Relaxed structures: Cmc21 Ca3Ti2O7(110) on P63mc ZnO(10-10)

1 cell of Ca3Ti2O7(110) on 3 of ZnO(10-10), with [001] along [0001]; the film is strained by −3.8% and −4.3% in the plane and +3.6% along its normal. The learned potential PET-MAD placed the film on the substrate, for up to three pairs of terminations. DFT then relaxed up to 6 Å on each side of the interface, with the rest of the substrate held and the rest of the film rigid, and the same atoms of each slab alone.

The interface (24 Ca, 104 O, 16 Ti and 48 Zn atoms), relaxed in r2SCAN+rVV10:
192
Lattice="0 5.2019 0 -9.6961 0 0 0 0 57.6" pbc="T T F"
O -8.083 3.217 7.123
O -4.851 3.217 7.123
O -1.619 3.217 7.123
Zn -8.087 5.027 7.447
Zn -4.855 5.027 7.447
Zn -1.623 5.027 7.447
Zn -6.467 2.608 7.925
Zn -3.235 2.608 7.925
Zn -0.003 2.608 7.925
O -6.471 0.644 8.052
O -3.239 0.644 8.052
O -0.007 0.644 8.052
O -6.465 3.235 9.882
O -3.233 3.235 9.882
O -0.001 3.235 9.882
Zn -6.465 5.194 9.955
Zn -3.233 5.194 9.955
Zn -0.001 5.194 9.955
O -8.081 0.644 10.831
O -4.849 0.644 10.831
O -1.617 0.644 10.831
Zn -8.081 2.624 10.799
Zn -4.849 2.624 10.799
Zn -1.617 2.624 10.799
Zn -8.08 0.002 12.685
Zn -4.848 0.002 12.685
Zn -1.616 0.002 12.685
O -8.08 3.228 12.685
O -4.848 3.228 12.685
O -1.616 3.228 12.685
O -6.464 0.627 13.618
O -3.232 0.627 13.618
O 0 0.627 13.618
Zn -6.464 2.603 13.618
Zn -3.232 2.603 13.618
Zn 0 2.603 13.618
Zn -6.464 0.002 15.484
Zn -3.232 0.002 15.484
Zn 0 0.002 15.484
O -6.464 3.228 15.484
O -3.232 3.228 15.484
O 0 3.228 15.484
O -8.08 0.627 16.417
O -4.848 0.627 16.417
O -1.616 0.627 16.417
Zn -8.08 2.603 16.417
Zn -4.848 2.603 16.417
Zn -1.616 2.603 16.417
Zn -8.08 0.002 18.283
Zn -4.848 0.002 18.283
Zn -1.616 0.002 18.283
O -8.08 3.228 18.283
O -4.848 3.228 18.283
O -1.616 3.228 18.283
O -6.464 0.627 19.216
O -3.232 0.627 19.216
O 0 0.627 19.216
Zn -6.464 2.603 19.216
Zn -3.232 2.603 19.216
Zn 0 2.603 19.216
Zn -6.464 0.002 21.082
Zn -3.232 0.002 21.082
Zn 0 0.002 21.082
O -6.464 3.228 21.082
O -3.232 3.228 21.082
O 0 3.228 21.082
O -8.08 0.627 22.015
O -4.848 0.627 22.015
O -1.616 0.627 22.015
Zn -8.08 2.603 22.015
Zn -4.848 2.603 22.015
Zn -1.616 2.603 22.015
Zn -4.813 0.007 23.858
Zn -1.586 0.008 23.893
O -8.148 3.228 23.865
O -4.803 3.237 23.884
O -1.536 3.233 23.877
Zn -8.162 5.201 23.888
O -6.471 0.648 24.676
Zn -6.496 2.614 24.678
O -3.224 0.667 24.799
Zn -3.146 2.642 24.783
O -0.027 0.587 24.92
Zn -9.684 2.57 24.935
Zn -6.439 0.025 26.495
O -6.539 3.243 26.528
O -3.036 3.33 26.643
Zn -3.241 0.133 26.678
O -9.607 3.099 26.834
Zn -0.099 5.098 26.844
Zn -4.786 2.691 27.137
O -8.058 0.387 27.54
O -4.931 0.801 27.592
Zn -7.965 2.323 27.618
O -1.687 0.599 27.768
Zn -1.554 2.557 27.795
O -4.947 3.663 28.853
Ca -6.848 4.804 29.285
O -7.05 2.129 29.445
O -1.246 3.462 29.627
Ca -3.193 4.809 29.592
O -3.288 1.847 29.77
Ti -5.176 2.162 29.833
Ti -1.764 2.139 30.84
O -5.307 0.458 30.897
Ca -0.136 4.668 31.282
O -7.657 4.506 31.433
O -0.027 1.826 31.515
O -5.375 3.006 31.452
O -2.252 0.404 31.727
Ca -7.545 2.102 31.732
O -2.36 3.033 32.27
Ti -5.967 4.633 32.335
Ca -4.21 1.852 32.987
O -4.286 4.687 33.333
Ti -2.384 4.658 33.41
O -6.552 0.88 33.453
O -0.46 4.511 33.525
Ca -0.747 2.136 33.79
O -6.621 3.484 33.828
O -2.422 0.875 34.652
Ca -8.282 4.73 34.699
O -8.59 1.958 34.922
Ti -6.68 2.032 35.032
O -2.528 3.484 34.995
O -4.767 2.065 35.156
Ca -4.865 4.504 35.588
Ti -3.072 2.029 36.115
O -6.707 0.547 36.326
O -6.766 3.143 36.64
Ca -1.547 4.724 36.67
O -9.069 4.55 36.857
O -1.397 1.918 36.997
O -3.699 0.545 37.213
Ca -8.912 2.121 37.189
O -3.755 3.153 37.526
Ti -7.388 4.627 37.742
Ca -5.585 1.903 38.268
O -5.692 4.668 38.696
Ti -3.778 4.639 38.824
O -7.95 0.865 38.871
O -1.876 4.531 38.939
Ca -2.164 2.15 39.17
O -8.029 3.455 39.164
O -3.833 0.875 40.062
Ca -9.686 4.739 40.078
O -0.287 1.958 40.312
Ti -8.072 2.032 40.421
O -3.921 3.484 40.384
O -6.16 2.065 40.545
Ca -6.258 4.504 40.977
Ti -4.465 2.029 41.504
O -8.1 0.547 41.715
O -8.159 3.143 42.029
Ca -2.94 4.724 42.059
O -0.765 4.55 42.246
O -2.79 1.918 42.386
O -5.092 0.545 42.602
Ca -0.609 2.121 42.578
O -5.148 3.153 42.915
Ti -8.781 4.627 43.131
Ca -6.977 1.903 43.658
O -7.085 4.668 44.085
Ti -5.171 4.639 44.213
O -9.343 0.865 44.26
O -3.269 4.531 44.328
Ca -3.557 2.15 44.559
O -9.422 3.455 44.553
O -5.227 0.857 45.475
Ca -1.401 4.72 45.535
O -1.712 1.877 45.68
Ti -9.485 2.074 45.807
O -5.242 3.468 45.813
O -7.565 2.076 45.912
Ca -7.687 4.522 46.295
Ti -5.904 2.07 46.901
O -9.488 0.561 47.097
O -9.668 3.218 47.287
Ca -4.466 4.692 47.702
O -6.629 0.534 47.943
Ca -2.096 2.171 47.855
O -2.223 4.482 47.886
O -4.272 1.861 47.959
O -6.583 3.198 48.232
Ti -0.502 4.889 48.559
Ca -8.508 2.144 48.989
O -0.885 1.182 49.444
O -8.716 4.309 49.621
Ti -6.868 4.899 49.589
Ca -5.114 2.199 50.009
O -5.147 4.464 50.042
O -7.032 1.239 50.484

The strained slab of Cmc21 Ca3Ti2O7(110) alone (24 Ca, 56 O and 16 Ti atoms), relaxed in r2SCAN+rVV10:
96
Lattice="0 5.2019 0 -9.6961 0 0 0 0 35.84" pbc="T T F"
O -4.767 3.869 7.064
O -6.663 1.887 7.493
Ca -6.691 4.819 7.524
O -3.112 1.699 7.933
Ti -4.943 2.324 7.941
O -1.268 3.806 8.102
Ca -3.332 4.758 8.61
Ti -1.627 2.306 8.974
O -5.258 0.636 9.325
O -9.599 1.907 9.649
O -5.182 3.172 9.586
O -7.559 4.473 9.563
Ca -0.041 4.774 9.694
Ca -7.354 2.099 9.83
O -2.144 0.656 10.282
O -2.337 3.197 10.437
Ti -5.937 4.684 10.641
Ca -4.14 1.936 11.236
O -4.262 4.717 11.624
O -6.624 0.864 11.732
Ti -2.336 4.691 11.755
O -0.415 4.482 11.878
Ca -0.736 2.118 11.996
O -6.591 3.455 12.051
O -2.376 0.874 13.017
Ca -8.252 4.702 13.022
O -8.59 1.958 13.213
Ti -6.679 2.031 13.323
O -2.527 3.483 13.286
O -4.767 2.065 13.447
Ca -4.864 4.504 13.879
Ti -3.071 2.028 14.405
O -6.707 0.547 14.617
O -6.766 3.142 14.93
Ca -1.547 4.724 14.96
O -9.068 4.55 15.147
O -1.397 1.918 15.288
O -3.699 0.545 15.504
Ca -8.912 2.121 15.48
O -3.755 3.153 15.817
Ti -7.388 4.627 16.032
Ca -5.584 1.902 16.559
O -5.691 4.668 16.986
Ti -3.778 4.639 17.115
O -7.95 0.864 17.162
O -1.876 4.53 17.229
Ca -2.163 2.15 17.461
O -8.028 3.455 17.455
O -3.833 0.875 18.352
Ca -9.685 4.738 18.368
O -0.287 1.958 18.602
Ti -8.072 2.031 18.712
O -3.92 3.483 18.675
O -6.16 2.065 18.836
Ca -6.257 4.504 19.268
Ti -4.464 2.028 19.795
O -8.1 0.547 20.006
O -8.159 3.142 20.32
Ca -2.94 4.724 20.349
O -0.765 4.55 20.537
O -2.79 1.918 20.677
O -5.091 0.545 20.893
Ca -0.609 2.121 20.869
O -5.148 3.153 21.206
Ti -8.78 4.627 21.422
Ca -6.977 1.902 21.948
O -7.084 4.668 22.375
Ti -5.171 4.639 22.504
O -9.343 0.864 22.551
O -3.269 4.53 22.619
O -9.421 3.455 22.844
Ca -3.556 2.15 22.85
O -5.226 0.857 23.766
Ca -1.401 4.719 23.826
O -1.712 1.877 23.971
Ti -9.485 2.074 24.097
O -5.242 3.467 24.104
O -7.564 2.076 24.202
Ca -7.687 4.522 24.586
Ti -5.904 2.07 25.192
O -9.488 0.56 25.388
O -9.667 3.217 25.577
Ca -4.466 4.692 25.992
Ca -2.096 2.171 26.146
O -6.628 0.533 26.234
O -4.272 1.861 26.25
O -2.223 4.482 26.177
O -6.582 3.198 26.523
Ti -0.501 4.889 26.85
Ca -8.507 2.144 27.28
O -0.885 1.181 27.735
O -8.716 4.309 27.912
Ti -6.868 4.899 27.879
Ca -5.113 2.199 28.3
O -5.146 4.464 28.333
O -7.032 1.239 28.775
